Relaxed surfaces of SAs2Be4 (P42/nmc)

Miller indices refer to the conventional cell with roughly a = 3.7 Å, c = 15.3 Å. A slab's termination, or an adsorbate's site, needn't be the most stable one. Unless it was free, the lattice is the bulk crystal's, which may come from another functional.

A (116) slab (24 As, 48 Be and 12 S atoms), relaxed in r2SCAN+rVV10:
84
Lattice="5.1497 0 0 0 21.8274 0 0 0 23.1919" pbc="T T F"
As 5.039 0.002 6.844
As 0.132 7.288 6.792
As 0.111 10.916 6.844
As 5.017 18.201 6.792
S 5.078 3.488 7.09
S 0.072 14.401 7.09
Be 4.106 9.133 7.33
Be 1.22 9.158 7.276
Be 1.044 20.047 7.33
Be 3.93 20.072 7.276
Be 0.814 5.261 7.455
Be 4.335 16.175 7.455
Be 0.925 1.783 7.588
Be 4.225 12.696 7.588
Be 3.797 3.431 8.732
As 2.633 5.385 8.708
Be 3.922 7.185 8.665
Be 1.352 14.344 8.732
As 2.517 16.298 8.708
Be 1.228 18.099 8.665
Be 3.908 0.065 8.862
S 2.535 1.726 8.906
Be 1.287 7.315 8.856
Be 1.242 10.979 8.862
S 2.615 12.639 8.906
Be 3.863 18.228 8.856
As 2.638 9.106 8.958
As 2.511 20.019 8.958
Be 1.266 1.671 10.644
As 0.019 3.579 10.625
Be 1.341 5.387 10.603
Be 3.884 12.585 10.644
As 5.131 14.492 10.625
Be 3.808 16.301 10.603
Be 3.821 5.47 10.73
As 5.138 7.276 10.691
S 0.048 10.888 10.683
Be 1.329 16.383 10.73
As 0.011 18.189 10.691
S 5.102 21.802 10.683
Be 3.924 9.194 10.836
Be 1.226 20.107 10.836
Be 1.349 10.77 12.356
Be 3.8 21.683 12.356
As 2.586 1.774 12.501
Be 3.903 3.58 12.462
Be 1.309 7.379 12.548
S 2.623 9.075 12.509
As 2.564 12.688 12.501
Be 1.246 14.494 12.462
Be 3.841 18.292 12.548
S 2.527 19.989 12.509
Be 1.234 3.662 12.589
As 2.556 5.471 12.567
Be 3.916 14.576 12.589
As 2.594 16.385 12.567
As 0.063 10.858 14.234
As 5.086 21.771 14.234
Be 1.288 1.735 14.336
S 0.04 7.324 14.286
Be 3.816 8.984 14.33
Be 3.862 12.649 14.336
S 5.11 18.238 14.286
Be 1.333 19.898 14.33
Be 3.803 1.864 14.527
As 5.092 3.665 14.484
Be 3.927 5.619 14.46
Be 1.347 12.778 14.527
As 0.058 14.579 14.484
Be 1.222 16.533 14.46
Be 1.65 7.267 15.604
Be 3.499 18.181 15.604
Be 1.76 3.789 15.736
Be 3.389 14.702 15.736
Be 1.531 10.83 15.862
Be 3.794 10.805 15.916
Be 1.355 21.719 15.916
Be 3.619 21.744 15.862
S 2.647 5.562 16.102
S 2.503 16.476 16.102
As 2.686 9.047 16.348
As 2.464 19.961 16.348
As 2.443 1.762 16.4
As 2.707 12.676 16.4

A (103) slab (16 As, 32 Be and 8 S atoms), relaxed in r2SCAN+rVV10:
56
Lattice="3.6414 0 0 0 18.8971 0 0 0 24.4568" pbc="T T F"
Be 0 10.542 7.227
Be 1.821 0.948 7.433
As 0 8.347 7.407
As 1.821 11.604 7.586
As 1.821 17.696 7.622
As 0 2.058 7.677
Be 0 4.151 7.698
Be 1.821 7.2 7.685
S 0 14.597 7.768
S 1.821 5.164 7.894
Be 1.821 15.473 8.317
Be 0 18.585 8.512
Be 1.821 9.592 8.563
Be 0 12.777 8.612
Be 0 8.347 9.855
Be 1.821 17.872 9.947
Be 0 2.117 10.022
Be 1.821 5.014 10.088
As 0 6.25 10.652
S 0 12.578 10.737
As 1.821 15.672 10.678
As 0 0.021 10.79
S 1.821 3.073 10.778
As 1.821 9.451 10.775
Be 1.821 13.552 11.396
Be 0 16.665 11.5
Be 1.821 7.373 11.557
Be 0 10.686 11.565
Be 1.821 2.925 12.892
Be 0 6.238 12.9
Be 1.821 15.843 12.957
Be 0 0.059 13.061
S 1.821 1.033 13.72
As 0 4.16 13.682
S 0 10.537 13.679
As 1.821 13.59 13.667
As 1.821 7.36 13.805
As 0 16.836 13.779
Be 0 8.596 14.369
Be 1.821 11.494 14.435
Be 0 14.636 14.51
Be 1.821 5.264 14.602
Be 1.821 0.834 15.845
Be 0 4.018 15.894
Be 1.821 13.923 15.945
Be 0 17.035 16.14
S 0 8.446 16.563
S 1.821 17.911 16.689
Be 0 6.411 16.772
Be 1.821 9.46 16.758
As 1.821 11.553 16.78
As 0 14.811 16.835
As 0 2.007 16.871
As 1.821 5.264 17.049
Be 0 12.662 17.024
Be 1.821 3.068 17.229

A (101) slab (12 As, 24 Be and 6 S atoms), relaxed in r2SCAN+rVV10:
42
Lattice="3.6414 0 0 0 15.8437 0 0 0 24.5117" pbc="T T F"
S 0 15.779 6.968
Be 1.821 0.702 7.582
As 1.821 12.872 7.904
Be 0 11.741 7.985
As 0 5.324 8.073
Be 1.821 4.243 8.206
Be 0 14.303 8.398
As 0 9.818 9.03
As 1.821 2.163 9.222
Be 0 3.441 9.413
Be 1.821 8.745 9.622
Be 1.821 11.346 9.579
Be 0 5.949 10.204
S 0 15.038 10.386
Be 1.821 0.355 10.704
S 1.821 7.059 10.693
Be 0 10.739 11.272
Be 1.821 3 11.431
As 0 4.248 11.722
As 1.821 12.116 11.665
Be 0 13.556 11.832
Be 1.821 7.699 12.679
As 1.821 1.163 12.79
As 0 9.139 12.847
Be 0 2.411 13.08
Be 1.821 10.516 13.24
Be 0 5.056 13.808
S 0 14.196 13.818
S 1.821 6.217 14.126
Be 1.821 15.306 14.308
Be 0 9.909 14.933
Be 0 12.51 14.89
Be 1.821 1.971 15.099
As 0 3.248 15.29
As 1.821 11.437 15.481
Be 1.821 6.952 16.114
Be 0 1.168 16.305
As 1.821 0.087 16.438
Be 1.821 9.513 16.527
As 0 8.383 16.608
Be 0 4.709 16.929
S 1.821 5.476 17.543

A (100) slab (12 As, 24 Be and 6 S atoms), relaxed in r2SCAN+rVV10:
42
Lattice="3.6414 0 0 0 15.4196 0 0 0 22.9834" pbc="T T F"
As 0 10.146 6.697
As 0 5.408 6.785
S 0 15.373 6.966
Be 1.821 11.355 7.11
Be 1.821 4.394 7.173
Be 1.821 0.851 7.392
Be 1.821 9.073 7.511
Be 0 3.91 8.538
As 1.821 2.626 8.668
Be 0 6.512 8.715
As 1.821 12.856 8.656
Be 0 14.298 8.717
Be 0 11.414 8.777
S 1.821 7.681 8.938
S 0 0.03 10.487
Be 1.821 1.224 10.529
Be 1.821 3.951 10.634
As 0 5.226 10.606
As 0 10.177 10.644
Be 1.821 11.595 10.567
Be 1.821 8.783 10.72
Be 0 3.759 12.349
As 1.821 12.953 12.339
Be 0 14.346 12.263
As 1.821 2.483 12.377
Be 0 11.535 12.416
Be 0 6.486 12.454
S 1.821 7.679 12.496
S 0 0.029 14.046
Be 1.821 11.715 14.206
Be 1.821 1.198 14.268
As 0 5.083 14.316
Be 1.821 8.831 14.266
As 0 10.274 14.327
Be 1.821 3.8 14.446
Be 0 14.057 15.473
Be 0 6.859 15.592
Be 0 3.315 15.81
Be 0 11.775 15.874
S 1.821 7.756 16.018
As 1.821 2.301 16.199
As 1.821 12.984 16.286
